Relaxed crystal structures

CrSi2 (P6222), relaxed in PBEsol:
{"group": "P6_222", "cell": {"a": 4.366, "c": 6.315}, "sites": [["Cr", "3c", 0.5, 0, 0], ["Si", "6i", 0.1664, 0.3328, 0]]}
